Relaxed structures: Fd-3m LiZn(100) on P42/mnm TiO2(100)

3 cells of LiZn(100) on 4 of TiO2(100), with [001] along [001]; the film is strained by +0.7% and −2.7% in the plane and +1.5% along its normal. The learned potential PET-MAD placed the film on the substrate, for up to three pairs of terminations. DFT then relaxed up to 6 Å on each side of the interface, with the rest of the substrate held and the rest of the film rigid, and the same atoms of each slab alone.

The interface (24 Li, 64 O, 32 Ti and 24 Zn atoms), relaxed in r2SCAN+rVV10:
144
Lattice="-5.9148 0 0 -2.9574 -9.175 0 0 0 44.8" pbc="T T F"
O -5.917 -7.46 7.097
O -2.959 -7.46 7.097
O -5.917 -2.873 7.097
O -2.959 -2.873 7.097
Ti -7.397 -6.964 8.072
Ti -4.44 -6.964 8.072
Ti -4.44 -2.377 8.072
Ti -1.482 -2.377 8.072
O -5.912 -5.762 8.854
O -2.955 -5.762 8.854
O -5.912 -1.175 8.854
O -2.955 -1.175 8.854
O -7.393 -8.17 9.441
O -4.435 -8.17 9.441
O -4.435 -3.583 9.441
O -1.478 -3.583 9.441
Ti -5.925 -4.62 10.314
Ti -2.967 -4.62 10.314
Ti -5.925 -0.033 10.314
Ti -2.967 -0.033 10.314
O -7.394 -5.435 11.209
O -4.437 -5.435 11.209
O -4.437 -0.848 11.209
O -1.479 -0.848 11.209
O -5.914 -7.725 11.723
O -2.957 -7.725 11.723
O -5.914 -3.138 11.723
O -2.957 -3.138 11.723
Ti -7.393 -6.881 12.628
Ti -4.436 -6.881 12.628
Ti -4.436 -2.294 12.628
Ti -1.479 -2.294 12.628
O -5.915 -5.983 13.526
O -2.957 -5.983 13.526
O -5.915 -1.396 13.526
O -2.957 -1.396 13.526
O -7.393 -8.277 14.023
O -4.436 -8.277 14.023
O -4.436 -3.689 14.023
O -1.479 -3.689 14.023
Ti -5.915 -4.588 14.921
Ti -2.957 -4.588 14.921
Ti -2.957 0 14.921
Ti 0 0 14.921
O -7.394 -5.485 15.819
O -4.436 -5.485 15.819
O -4.436 -0.898 15.819
O -1.479 -0.898 15.819
O -5.915 -7.779 16.317
O -2.957 -7.779 16.317
O -5.915 -3.192 16.317
O -2.957 -3.192 16.317
Ti -7.393 -6.881 17.215
Ti -4.436 -6.881 17.215
Ti -4.436 -2.294 17.215
Ti -1.479 -2.294 17.215
O -5.915 -5.983 18.113
O -2.957 -5.983 18.113
O -5.915 -1.396 18.113
O -2.957 -1.396 18.113
O -7.393 -8.277 18.611
O -4.436 -8.277 18.611
O -4.436 -3.689 18.611
O -1.479 -3.689 18.611
Ti -5.915 -4.588 19.509
Ti -2.957 -4.588 19.509
Ti -2.957 0 19.509
Ti 0 0 19.509
O -7.393 -5.482 20.432
O -4.437 -5.5 20.409
O -4.435 -0.916 20.427
O -1.48 -0.92 20.414
O -5.926 -7.808 20.97
O -2.946 -7.809 20.968
O -5.888 -3.237 20.993
O -2.984 -3.238 20.993
Ti -7.393 -6.866 21.788
Ti -4.436 -6.867 21.752
Ti -4.436 -2.255 21.782
Ti -1.481 -2.303 21.77
O -5.905 -5.843 22.731
O -2.968 -5.848 22.717
O -5.926 -1.262 22.696
O -2.948 -1.263 22.705
O -4.438 -8.041 23.322
O -7.393 -8.011 23.402
O -1.473 -3.486 23.352
O -4.437 -3.375 23.549
Ti -5.891 -9.168 23.987
Ti -5.923 -4.611 24.032
Ti -2.95 -4.609 24.012
Ti -0.022 -0.001 23.976
O -1.473 -0.63 25.021
O -4.446 -0.682 25.057
O -4.421 -5.204 25.158
O -7.415 -5.064 25.233
Li -4.352 -2.494 25.424
Li -7.405 -6.521 26.373
Zn -4.557 -6.489 26.68
Zn -1.475 -3.579 26.831
Li -1.516 -0.354 26.791
Zn -4.394 -0.176 27.007
Zn -3.072 -2.061 28.203
Zn -2.991 -7.819 28.253
Li -5.852 -2.115 28.268
Li -5.889 -7.784 28.399
Zn -5.935 -4.975 28.418
Li -3.138 -4.919 28.362
Li -4.471 -0.36 29.747
Zn -1.489 -0.394 29.757
Zn -7.488 -6.433 29.937
Li -1.548 -3.396 29.941
Li -4.432 -6.465 30.043
Zn -4.452 -3.415 29.993
Li -2.998 -8.059 31.43
Zn -5.952 -8.036 31.429
Zn -5.956 -1.859 31.44
Li -2.979 -1.824 31.441
Li -5.965 -4.936 31.479
Zn -2.984 -4.92 31.517
Li -7.43 -6.466 33.005
Zn -4.473 -6.466 32.997
Li -4.473 -3.408 33.005
Zn -1.515 -3.408 32.997
Zn -4.473 -0.349 32.997
Li -1.515 -0.349 33.005
Li -5.952 -7.994 34.452
Zn -2.994 -7.994 34.529
Zn -5.952 -4.935 34.529
Li -2.995 -4.936 34.452
Li -5.952 -1.877 34.452
Zn -2.994 -1.877 34.529
Li -4.476 -6.465 35.978
Li -1.518 -3.407 35.978
Li -4.476 -0.349 35.978
Zn -7.432 -6.464 36.066
Zn -4.475 -3.405 36.066
Zn -1.517 -0.347 36.066
Zn -5.956 -7.994 37.399
Zn -2.998 -4.936 37.399
Zn -5.956 -1.877 37.399
Li -3.001 -7.992 37.843
Li -5.958 -4.933 37.843
Li -3.001 -1.875 37.843

The strained slab of Fd-3m LiZn(100) alone (24 Li and 24 Zn atoms), relaxed in r2SCAN+rVV10:
48
Lattice="-5.9148 0 0 -2.9574 -9.175 0 0 0 25.6" pbc="T T F"
Li -7.431 -6.462 7.062
Li -4.473 -3.404 7.062
Li -1.516 -0.346 7.062
Zn -4.473 -6.463 7.532
Zn -1.516 -3.405 7.532
Zn -4.473 -0.346 7.532
Zn -2.994 -7.992 8.868
Zn -5.952 -4.934 8.868
Zn -2.994 -1.875 8.868
Li -5.952 -7.992 8.968
Li -2.995 -4.934 8.968
Li -5.952 -1.875 8.968
Zn -7.43 -6.463 10.466
Li -4.473 -6.463 10.531
Zn -4.473 -3.405 10.466
Li -1.515 -3.405 10.531
Li -4.473 -0.347 10.531
Zn -1.516 -0.346 10.466
Zn -5.951 -7.992 12.043
Li -2.994 -7.992 12.038
Li -5.951 -4.934 12.038
Zn -2.994 -4.934 12.043
Zn -5.951 -1.876 12.043
Li -2.994 -1.876 12.038
Zn -4.472 -6.464 13.548
Zn -1.515 -3.405 13.548
Zn -4.472 -0.347 13.548
Li -7.43 -6.464 13.556
Li -4.472 -3.405 13.556
Li -1.515 -0.347 13.556
Li -5.952 -7.992 15.003
Li -2.994 -4.933 15.003
Li -5.952 -1.875 15.003
Zn -2.994 -7.991 15.08
Zn -5.951 -4.933 15.08
Zn -2.994 -1.875 15.08
Li -4.475 -6.463 16.529
Li -1.518 -3.405 16.529
Li -4.475 -0.346 16.529
Zn -7.432 -6.462 16.617
Zn -4.474 -3.403 16.617
Zn -1.517 -0.345 16.617
Zn -5.955 -7.992 17.95
Zn -2.998 -4.933 17.95
Zn -5.955 -1.875 17.95
Li -3 -7.989 18.394
Li -5.957 -4.931 18.394
Li -3 -1.873 18.394
